Relaxed structures: amorphous Hf62Lu38 oxynitride with 50% N

A learned potential made each cell by melting and quenching, and DFT then relaxed it at 0 K.

A cell of the glass, with its volume free (Hf25Lu15N29O29), relaxed in r2SCAN+rVV10:
98
Lattice="11.032 0 0 0 11.032 0 0 0 11.032" pbc="T T T"
N 0.706 9.518 0.011
O 2.242 4.302 0.093
O 2.956 6.823 0.125
Hf 7.711 8.776 0.132
N 2.826 1.156 0.232
Hf 6.583 5.485 0.446
Lu 4.536 8.195 0.383
Hf 9.309 3.144 0.509
N 4.951 4.166 0.635
Lu 10.014 10.96 0.601
O 0.362 6.827 0.78
N 11.024 1.929 1.143
O 6.923 7.379 1.392
N 5.352 1.413 1.609
N 8.087 10.208 1.735
O 3.105 9.31 1.834
O 9.677 4.491 2.032
Lu 3.116 5.349 1.952
Lu 0.885 8.717 2.041
Hf 3.654 0.256 2.056
O 6.966 4.906 2.424
O 4.661 7.03 2.352
Hf 5.639 3.353 2.505
Hf 0.026 5.882 2.56
N 10.843 10.544 2.735
O 1.403 4.402 2.837
Hf 6.699 0.257 2.851
Hf 0.654 1.289 2.963
O 2.047 7.104 3.061
N 10.216 7.669 3.288
N 2.619 1.032 3.543
Hf 6.5 6.715 3.501
Hf 9.116 9.538 3.509
O 7.111 2.309 3.567
Hf 3.638 8.322 3.635
N 4.958 10.276 3.618
N 4.313 4.238 3.663
Lu 8.788 3.889 3.968
O 10.556 2.352 4.222
N 7.701 8.152 4.194
O 10.518 5.273 4.617
N 7.87 10.966 4.58
Lu 1.242 3.852 4.897
N 7.705 5.605 4.898
O 5.069 7.484 4.891
Hf 9.342 7.014 5.064
Hf 3.386 0.17 5.344
N 2.825 9.071 5.478
O 10.023 9.63 5.486
Lu 6.4 9.321 5.597
Lu 9.87 0.737 5.654
Hf 4.232 4.236 5.663
Lu 7.016 1.593 5.783
N 1.044 0.396 5.927
N 2.62 5.542 5.922
O 8.553 3.112 6
N 3.14 2.49 6.08
Hf 0.893 9.343 6.27
N 5.317 0.232 6.525
O 10.804 7.449 6.468
N 5.837 3.246 6.62
Hf 7.26 4.815 6.699
Hf 3.794 7.089 6.713
N 0.49 3.512 7.045
O 7.781 8.381 7.168
Hf 1.598 1.77 7.314
Lu 0.795 5.759 7.316
N 5.445 5.948 7.258
O 8.655 1.033 7.502
O 5.051 8.623 7.494
Hf 4.614 1.975 7.664
N 8.9 5.169 7.837
Lu 9.652 3.113 7.983
N 3.057 0.405 8.056
Lu 9.661 8.458 8.35
N 0.811 9.321 8.283
O 2.586 6.71 8.433
Hf 6.497 7.479 8.523
Hf 4.679 10.247 8.646
O 3.664 3.154 9.106
O 11.026 6.809 9.08
O 0.689 1.393 9.213
Lu 7.645 0.394 9.285
N 5.556 1.087 9.352
Hf 1.723 10.64 9.591
Lu 3.698 5.238 9.745
N 8.157 7.341 9.796
Lu 9.424 5.665 9.868
O 3.288 9.254 9.866
O 9.026 9.902 9.929
N 6.144 9.308 9.987
O 10.557 3.696 10.08
O 5.409 6.549 10.112
Hf 1.422 7.743 10.113
N 7.897 4.292 10.674
O 8.593 1.439 10.799
Hf 4.574 2.188 10.798
Hf 1.314 2.61 10.798

A cell of the glass, with its volume free (Hf25Lu15N29O29), relaxed in r2SCAN+rVV10:
98
Lattice="10.9964 0 0 0 10.9964 0 0 0 10.9964" pbc="T T T"
Hf 8.023 2.496 0.046
Hf 10.452 0.384 0.11
O 8.579 6.835 0.569
N 2.891 3.135 0.805
N 0.061 5.153 0.829
Lu 8.546 8.986 0.802
O 8.557 0.842 1.24
O 6.254 2.485 1.247
N 6.325 9.173 1.185
N 1.016 1.119 1.292
O 8.35 4.035 1.489
Lu 1.241 7.088 1.474
O 10.401 9.979 1.624
N 5.868 5.611 1.683
N 2.181 9.097 1.708
Hf 3.831 5.089 1.848
Lu 5.912 0.442 2.35
Hf 9.842 5.075 2.537
Hf 1.632 2.672 2.712
N 2.879 6.53 2.749
Hf 6.676 7.689 2.663
Hf 1.087 10.474 2.736
Hf 6.812 4.054 2.935
N 8.37 8.787 2.967
O 10.981 6.711 3.215
O 4.114 10.749 3.184
Lu 9.005 10.955 3.235
O 8.116 6.133 3.335
Lu 3.452 8.498 3.539
N 0.155 3.867 3.566
N 3.091 3.917 3.59
N 5.781 2.398 3.815
N 7.086 0.136 4.118
N 1.547 1.179 4.062
O 5.505 8.312 4.098
O 10.631 9.934 4.266
N 8.27 3.716 4.42
Lu 1.737 5.567 4.372
Lu 9.641 7.991 4.427
N 5.738 5.146 4.656
Hf 3.313 0.383 4.854
O 9.487 1.405 4.948
Hf 4.589 3.422 4.939
N 2.239 9.717 5.005
Hf 7.399 1.839 5.249
Hf 10.126 3.48 5.323
Hf 7.814 5.708 5.434
O 3.182 7.049 5.463
Lu 6.45 9.58 5.651
Lu 0.16 0.349 5.833
N 9.898 5.58 5.77
N 7.901 7.816 5.893
O 3.482 2.091 6.192
Hf 4.889 6.226 6.226
O 1.461 5.012 6.47
O 4.436 10.516 6.467
O 5.977 2.909 6.613
O 7.042 0.485 6.753
O 0.281 2.485 6.85
Lu 3.078 8.733 6.891
O 5.286 7.985 7.002
O 8.694 2.978 7.223
N 6.824 5.638 7.274
Hf 0.074 6.292 7.257
O 0.905 8.132 7.291
O 10.018 10.483 7.427
Lu 2.284 3.306 7.547
Lu 5.114 1.206 7.646
O 3.873 5.244 7.701
Hf 7.416 7.579 7.955
Hf 7.059 3.823 8.23
Lu 8.257 0.307 8.503
N 9.462 7.338 8.499
O 6.945 9.542 8.597
Hf 10.203 3.175 8.691
Hf 10.71 9.093 8.777
O 0.206 5.127 8.941
O 3.653 2.077 8.989
N 3.521 8.311 9.244
N 6.66 1.915 9.414
N 1.169 2.794 9.448
Hf 4.246 6.384 9.406
N 9.517 1.717 9.843
N 8.489 4.37 9.759
O 5.635 4.524 9.784
N 6.168 7.141 9.813
N 1.031 10.661 9.776
O 9.29 9.978 10.02
Lu 5.468 9.27 10.15
Hf 10.068 6.327 10.243
N 0.474 7.871 10.439
Hf 2.254 1.32 10.488
Lu 4.915 2.739 10.6
Hf 2.271 9.232 10.608
Hf 1.587 4.385 10.711
O 3.76 10.854 10.67
Hf 6.989 5.659 10.921
N 3.029 5.826 10.95

A cell of the glass, with its volume free (Hf26Lu16N30O31), relaxed in r2SCAN+rVV10:
103
Lattice="11.1446 0 0 0 11.1446 0 0 0 11.1446" pbc="T T T"
N 6.022 0.544 0.386
O 7.93 5.5 0.425
O 6.579 8.43 0.351
Hf 7.986 0.929 0.538
Hf 0.099 6.512 0.546
Hf 10.616 9.794 0.49
Lu 1.34 2.074 0.75
N 5.252 3.683 0.817
Lu 9.399 3.907 1.133
N 3.912 9.563 1.106
N 0.922 8.454 1.401
N 3.354 1.337 1.5
O 4.36 6.526 1.472
N 0.352 0.155 1.566
O 2.498 4.545 2.046
Lu 6.426 5.255 2.029
Hf 5.435 8.199 2.025
O 9.458 9.007 2.014
Hf 5.116 0.194 2.201
O 11.065 2.871 2.247
O 10.434 5.713 2.218
O 8.257 1.322 2.425
Lu 2.243 10.47 2.436
Hf 4.1 3.175 2.601
N 8.008 4.042 2.945
N 7.059 7.118 3.044
N 6.301 9.847 3.107
Lu 10.217 0.991 3.255
Hf 3.287 6.201 3.275
Hf 11.092 8.403 3.319
N 5.453 1.775 3.464
O 1.398 7.061 3.629
Hf 8.047 8.844 3.613
Lu 1.166 3.998 3.751
N 4.909 4.91 3.808
N 4.262 7.877 3.929
Hf 9.158 5.354 3.952
O 3.8 10.806 3.989
Hf 7.236 2.553 4.155
N 2.884 2.756 4.265
O 9.594 7.363 4.301
O 1.293 9.632 4.256
O 9.85 10.109 4.296
O 0.338 1.25 5.027
O 8.894 1.838 4.968
O 10.519 4.188 4.965
Lu 6.016 6.551 5.031
Hf 5.179 9.465 4.957
Hf 4.073 1.39 5.094
N 2.345 5.532 5.322
N 7.967 5.428 5.639
Lu 2.272 8 5.579
N 7.193 8.677 5.613
Hf 0.087 10.496 5.854
N 6.102 2.733 6.029
Lu 4.006 4.181 5.988
Hf 10.387 2.507 6.263
O 10.942 8.52 6.348
O 5.01 10.954 6.418
Lu 9.164 7.169 6.458
N 4.299 8.376 6.548
O 5.522 5.523 6.905
N 3.495 2.157 6.989
Hf 7.18 4.25 7.069
Hf 1.357 5.454 7.133
N 1.84 10.322 7.075
Hf 7.32 9.508 7.536
N 10.421 0.407 7.571
N 8.883 2.977 7.667
N 0.524 3.514 7.675
O 1.916 7.343 7.676
Hf 5.464 1.502 7.783
N 10.552 6.069 7.826
Hf 3.684 9.967 7.761
N 3.013 4.858 8.212
Lu 4.308 6.802 8.244
O 8.84 8.443 8.218
N 7.216 0.275 8.259
Hf 2.395 2.961 8.518
Lu 0.01 8.079 8.522
Hf 0.96 0.067 8.746
Hf 8.88 1.222 8.796
Hf 10.022 4.425 8.818
O 7.983 5.289 8.759
O 6.214 8.514 8.777
N 4.134 0.36 9.213
N 5.509 2.902 9.155
O 3.691 8.67 9.43
O 0.949 1.71 9.794
O 5.436 5.973 9.963
N 0.905 9.622 10.001
Lu 7.678 7.202 10.107
Lu 6.772 4.142 10.28
Lu 5.379 9.853 10.377
O 9.2 10.918 10.546
N 8.538 2.561 10.623
O 2.855 3.145 10.552
O 10.03 7.63 10.603
O 10.782 4.73 10.724
Hf 4.543 1.916 10.76
O 1.956 6.609 10.795
Lu 3.691 5.123 10.99
Hf 2.427 8.581 11.046

A cell of the glass, with its volume free (Hf25Lu15N29O29), relaxed in r2SCAN+rVV10:
98
Lattice="11.1836 0 0 0 11.1836 0 0 0 11.1836" pbc="T T T"
O 5.167 2.164 0.119
O 8.008 4.323 0.209
Hf 2.22 8.946 0.286
Hf 6.519 0.708 0.495
O 5.906 6.624 0.467
Hf 9.866 8.646 0.488
O 11.043 3.889 0.744
Lu 6.238 8.866 0.867
N 4.794 10.559 0.896
O 10.046 1.165 1.118
Hf 9.32 3.032 1.13
Lu 0.948 0.677 1.167
O 7.84 10.248 1.171
Lu 7.862 6.114 1.312
O 9.929 6.667 1.265
Hf 3.879 3.087 1.406
N 2.969 4.892 1.373
O 3.422 7.844 1.481
N 2.226 2.147 2.01
O 2.003 10.099 1.988
O 7.148 1.248 2.412
N 10.333 9.201 2.425
Lu 1.147 4.172 2.558
Hf 4.089 9.947 2.73
Lu 9.097 11.097 2.667
O 5.848 8.91 2.977
O 4.871 3.202 3.11
N 9.279 3.542 3.08
O 0.688 6.28 3.182
Lu 2.873 6.696 3.185
Hf 10.138 7.293 3.333
N 0.253 0.531 3.409
N 8.157 6.538 3.487
N 4.156 0.477 3.684
O 4.979 6.386 3.676
Hf 0.811 9.774 3.736
Hf 5.887 1.594 3.946
Hf 2.254 1.397 4.046
O 2.702 8.777 4.141
O 2.875 4.757 4.152
Hf 10.274 2.283 4.371
N 0.962 3.017 4.482
Hf 6.427 7.621 4.508
Hf 4.926 4.662 4.644
Hf 8.241 4.672 4.766
O 9.03 0.623 4.891
N 6.613 3.33 5.039
N 10.873 8.521 4.961
O 1.762 10.908 5.416
N 7.796 8.791 5.703
N 6.123 0.63 5.856
N 3.222 2.127 5.891
N 9.419 3.361 5.859
Hf 2.151 3.98 5.937
N 6.714 5.951 5.874
N 4.98 8.679 5.88
O 9.633 5.962 6.107
Hf 3.135 9.448 6.168
Lu 9.604 10.093 6.261
N 4.002 4.836 6.525
Lu 7.91 1.884 6.582
Hf 0.128 7.354 6.568
Hf 6.395 9.877 6.688
N 1.068 5.512 6.84
Hf 4.811 1.604 7.029
Hf 8.197 7.058 7.04
Lu 1.751 0.958 7.233
N 1.849 8.349 7.334
Hf 10.594 4.269 7.408
O 0.893 2.879 7.467
Hf 5.779 4.846 7.517
N 3.804 11.092 7.687
N 9.868 8.285 7.8
N 8.23 11.022 7.825
O 11.121 11.15 7.775
Lu 2.899 6.385 7.976
N 6.257 2.866 8.129
O 6.807 8.294 8.238
O 9.16 2.76 8.346
N 7.622 5.522 8.549
N 4.859 5.914 9.033
Lu 0.399 9.343 8.976
Lu 9.694 0.862 9.2
O 10.298 5.025 9.191
Hf 8.144 9.513 9.331
Hf 7.729 3.528 9.46
Hf 6.569 6.812 9.655
O 2.088 5.878 9.822
Lu 4.173 10.54 9.852
O 6.421 10.45 10.046
O 3.685 8.506 10.1
N 9.878 10.142 10.209
O 1.938 10.734 10.44
O 8.062 1.811 10.665
Lu 0.215 5.753 10.763
N 8.037 7.914 10.836
N 0.531 8.081 10.86
Lu 3.797 6.243 11.08
